Relaxed structures: Ag9In4 with Au on 7 of 36 Ag sites

The cell and atoms relaxed within their starting symmetry. The learned potential PET-MAD chose the sites of any additives.

The crystal (Ag29Au7In16), relaxed in r2SCAN:
52
Lattice="9.9448 0.0101 0.0026 0.0101 9.9402 -0.0032 0.0026 -0.0032 9.9256" pbc="T T T"
Ag 9.944 3.531 0.008
Ag 0.008 6.414 0.014
In 3.231 2.913 0.315
In 6.651 7 0.367
Ag 1.048 1.027 1.02
Ag 8.899 8.905 1.026
Au 5.016 4.839 1.368
Ag 1.958 5.226 1.649
Ag 8.193 1.726 1.717
Ag 8.002 4.692 1.679
Ag 1.758 8.22 1.743
Ag 5.251 1.603 2.002
Au 4.761 8.496 2.046
In 0.333 3.189 2.916
In 9.613 6.768 2.922
In 2.904 0.367 3.285
Ag 3.31 3.295 3.313
Ag 6.655 6.662 3.278
In 7.062 9.611 3.298
Ag 0.006 0.004 3.511
In 3.771 6.286 3.584
In 6.169 3.778 3.747
Ag 8.283 1.988 4.696
Ag 1.649 7.975 4.715
Ag 8.561 4.907 4.85
Ag 1.47 5.057 4.823
Ag 5.048 1.428 4.932
Ag 4.957 8.516 5.012
Au 1.532 2.038 5.222
Au 8.396 7.917 5.235
In 6.323 6.242 6.201
In 3.619 3.635 6.29
Ag 0.013 9.934 6.392
Ag 6.638 3.329 6.619
Ag 3.33 6.603 6.57
In 7.007 0.304 6.712
In 2.954 9.642 6.705
In 9.617 3.313 7.008
In 0.323 6.618 6.998
Au 4.736 1.607 7.934
Ag 5.236 8.265 7.957
Ag 1.704 1.739 8.183
Ag 8.213 8.184 8.207
Au 2.028 4.743 8.391
Ag 4.993 5.059 8.448
Au 7.935 5.223 8.382
Ag 8.893 1.055 8.863
Ag 1.054 8.867 8.855
In 6.674 2.95 9.605
In 3.267 6.999 9.658
Ag 3.536 9.924 9.881
Ag 6.428 9.942 9.893
